Relaxed crystal structures

HfTaN3 (Pnma), relaxed in HSE06:
{"group": "Pnma", "cell": {"a": 5.696, "b": 3.072, "c": 12.004}, "sites": [["Hf", "4c", 0.1581, 0.25, 0.203], ["Ta", "4c", 0.2554, 0.25, 0.9506], ["N", "4c", 0.0301, 0.25, 0.3985], ["N", "4c", 0.1426, 0.25, 0.7847], ["N", "4c", 0.3716, 0.25, 0.5623]]}

Ca4HfN4 (P-1), relaxed in HSE06:
{"group": "P-1", "cell": {"a": 6.099, "b": 6.101, "c": 9.258, "alpha": 84.67, "beta": 70.75, "gamma": 68.5}, "sites": [["Ca", "2i", 0.0389, 0.2474, 0.4041], ["Ca", "2i", 0.2637, 0.2439, 0.993], ["Ca", "2i", 0.311, 0.7298, 0.8071], ["Ca", "2i", 0.4501, 0.2633, 0.5736], ["Hf", "2i", 0.1062, 0.7198, 0.2362], ["N", "2i", 0.0742, 0.4873, 0.8021], ["N", "2i", 0.1845, 0.0155, 0.6161], ["N", "2i", 0.303, 0.5148, 0.3774], ["N", "2i", 0.3071, 0.8449, 0.0469]]}

HfMoN2 (R-3m), relaxed in HSE06:
{"group": "R-3m", "cell": {"a": 3.154, "c": 14.975}, "sites": [["Hf", "3a", 0, 0, 0], ["Mo", "3b", 0, 0, 0.5], ["N", "6c", 0, 0, 0.2528]]}

BaHf4N6 (Cmcm), relaxed in HSE06:
{"group": "Cmcm", "cell": {"a": 3.228, "b": 10.763, "c": 17.116}, "sites": [["Ba", "4c", 0, 0.1509, 0.25], ["Hf", "8f", 0, 0.1014, 0.6366], ["Hf", "8f", 0, 0.3688, 0.5451], ["N", "4a", 0, 0, 0], ["N", "4c", 0, 0.8446, 0.25], ["N", "8f", 0, 0.2637, 0.078], ["N", "8f", 0, 0.4763, 0.6434]]}
